Relaxed structures: V4Mo

Hydrostatic pressure was applied to V4Mo. The atoms and the lattice relaxed at each pressure.

V4Mo (R-3m), relaxed in AM05 (Quantum ESPRESSO):
{"group": "R-3m", "cell": {"a": 4.221, "c": 12.976}, "sites": [["Mo", "3a", 0, 0, 0], ["V", "6c", 0, 0, 0.1964], ["V", "6c", 0, 0, 0.4007]]}

V4Mo (R-3m), relaxed in TM (VASP):
{"group": "R-3m", "cell": {"a": 4.26, "c": 13.106}, "sites": [["Mo", "3a", 0, 0, 0], ["V", "6c", 0, 0, 0.1965], ["V", "6c", 0, 0, 0.4001]]}

V4Mo (R-3m), at 4 GPa, relaxed in r2SCAN (our DFT code):
{"group": "R-3m", "cell": {"a": 4.228, "c": 13.018}, "sites": [["Mo", "3a", 0, 0, 0], ["V", "6c", 0, 0, 0.1958], ["V", "6c", 0, 0, 0.4007]]}

V4Mo (R-3m), at 4 GPa, relaxed in PBEsol (our DFT code):
{"group": "R-3m", "cell": {"a": 4.195, "c": 12.928}, "sites": [["Mo", "3a", 0, 0, 0], ["V", "6c", 0, 0, 0.1966], ["V", "6c", 0, 0, 0.4008]]}

V4Mo (R-3m), at 4 GPa, relaxed in r2SCAN+SOC (our DFT code):
{"group": "R-3m", "cell": {"a": 4.228, "c": 13.018}, "sites": [["Mo", "3a", 0, 0, 0], ["V", "6c", 0, 0, 0.1959], ["V", "6c", 0, 0, 0.4007]]}

V4Mo (R-3m), at 4 GPa, relaxed in HSE06 (our DFT code):
{"group": "R-3m", "cell": {"a": 4.164, "c": 13.212}, "sites": [["Mo", "3a", 0, 0, 0], ["V", "6c", 0, 0, 0.1952], ["V", "6c", 0, 0, 0.4001]]}

V4Mo (R-3m), at 4 GPa, relaxed in AM05 (SIESTA):
{"group": "R-3m", "cell": {"a": 4.217, "c": 12.914}, "sites": [["Mo", "3a", 0, 0, 0], ["V", "6c", 0, 0, 0.1967], ["V", "6c", 0, 0, 0.4008]]}

V4Mo (R-3m), at 8 GPa, relaxed in r2SCAN (our DFT code):
{"group": "R-3m", "cell": {"a": 4.203, "c": 12.949}, "sites": [["Mo", "3a", 0, 0, 0], ["V", "6c", 0, 0, 0.196], ["V", "6c", 0, 0, 0.4007]]}

V4Mo (R-3m), at 8 GPa, relaxed in PBEsol (our DFT code):
{"group": "R-3m", "cell": {"a": 4.171, "c": 12.86}, "sites": [["Mo", "3a", 0, 0, 0], ["V", "6c", 0, 0, 0.1968], ["V", "6c", 0, 0, 0.4009]]}

V4Mo (R-3m), at 8 GPa, relaxed in TM (VASP):
{"group": "R-3m", "cell": {"a": 4.201, "c": 12.989}, "sites": [["Mo", "3a", 0, 0, 0], ["V", "6c", 0, 0, 0.1965], ["V", "6c", 0, 0, 0.4006]]}

V4Mo (R-3m), at 8 GPa, relaxed in r2SCAN+SOC (our DFT code):
{"group": "R-3m", "cell": {"a": 4.203, "c": 12.948}, "sites": [["Mo", "3a", 0, 0, 0], ["V", "6c", 0, 0, 0.1961], ["V", "6c", 0, 0, 0.4007]]}

V4Mo (R-3m), at 8 GPa, relaxed in HSE06 (our DFT code):
{"group": "R-3m", "cell": {"a": 4.138, "c": 13.155}, "sites": [["Mo", "3a", 0, 0, 0], ["V", "6c", 0, 0, 0.1953], ["V", "6c", 0, 0, 0.4002]]}

V4Mo (R-3m), at 8 GPa, relaxed in AM05 (SIESTA):
{"group": "R-3m", "cell": {"a": 4.192, "c": 12.844}, "sites": [["Mo", "3a", 0, 0, 0], ["V", "6c", 0, 0, 0.1969], ["V", "6c", 0, 0, 0.4009]]}

V4Mo (R-3m), at 12 GPa, relaxed in r2SCAN (our DFT code):
{"group": "R-3m", "cell": {"a": 4.178, "c": 12.884}, "sites": [["Mo", "3a", 0, 0, 0], ["V", "6c", 0, 0, 0.1962], ["V", "6c", 0, 0, 0.4008]]}

V4Mo (R-3m), at 12 GPa, relaxed in PBEsol (our DFT code):
{"group": "R-3m", "cell": {"a": 4.148, "c": 12.796}, "sites": [["Mo", "3a", 0, 0, 0], ["V", "6c", 0, 0, 0.197], ["V", "6c", 0, 0, 0.4009]]}

V4Mo (R-3m), at 12 GPa, relaxed in TM (VASP):
{"group": "R-3m", "cell": {"a": 4.181, "c": 12.916}, "sites": [["Mo", "3a", 0, 0, 0], ["V", "6c", 0, 0, 0.1971], ["V", "6c", 0, 0, 0.4009]]}

V4Mo (R-3m), at 12 GPa, relaxed in r2SCAN+SOC (our DFT code):
{"group": "R-3m", "cell": {"a": 4.179, "c": 12.884}, "sites": [["Mo", "3a", 0, 0, 0], ["V", "6c", 0, 0, 0.1963], ["V", "6c", 0, 0, 0.4008]]}

V4Mo (R-3m), at 12 GPa, relaxed in HSE06 (our DFT code):
{"group": "R-3m", "cell": {"a": 4.117, "c": 13.085}, "sites": [["Mo", "3a", 0, 0, 0], ["V", "6c", 0, 0, 0.1954], ["V", "6c", 0, 0, 0.4002]]}

V4Mo (R-3m), at 12 GPa, relaxed in AM05 (SIESTA):
{"group": "R-3m", "cell": {"a": 4.167, "c": 12.781}, "sites": [["Mo", "3a", 0, 0, 0], ["V", "6c", 0, 0, 0.197], ["V", "6c", 0, 0, 0.4009]]}

V4Mo (R-3m), at 16 GPa, relaxed in r2SCAN (our DFT code):
{"group": "R-3m", "cell": {"a": 4.156, "c": 12.825}, "sites": [["Mo", "3a", 0, 0, 0], ["V", "6c", 0, 0, 0.1964], ["V", "6c", 0, 0, 0.4008]]}

V4Mo (R-3m), at 16 GPa, relaxed in PBEsol (our DFT code):
{"group": "R-3m", "cell": {"a": 4.127, "c": 12.732}, "sites": [["Mo", "3a", 0, 0, 0], ["V", "6c", 0, 0, 0.1971], ["V", "6c", 0, 0, 0.401]]}

V4Mo (R-3m), at 16 GPa, relaxed in AM05 (Quantum ESPRESSO):
{"group": "R-3m", "cell": {"a": 4.125, "c": 12.713}, "sites": [["Mo", "3a", 0, 0, 0], ["V", "6c", 0, 0, 0.1971], ["V", "6c", 0, 0, 0.4009]]}

V4Mo (R-3m), at 16 GPa, relaxed in TM (VASP):
{"group": "R-3m", "cell": {"a": 4.166, "c": 12.826}, "sites": [["Mo", "3a", 0, 0, 0], ["V", "6c", 0, 0, 0.1973], ["V", "6c", 0, 0, 0.4007]]}

V4Mo (R-3m), at 16 GPa, relaxed in r2SCAN+SOC (our DFT code):
{"group": "R-3m", "cell": {"a": 4.156, "c": 12.824}, "sites": [["Mo", "3a", 0, 0, 0], ["V", "6c", 0, 0, 0.1964], ["V", "6c", 0, 0, 0.4009]]}

V4Mo (R-3m), at 16 GPa, relaxed in HSE06 (our DFT code):
{"group": "R-3m", "cell": {"a": 4.099, "c": 13.014}, "sites": [["Mo", "3a", 0, 0, 0], ["V", "6c", 0, 0, 0.1955], ["V", "6c", 0, 0, 0.4003]]}
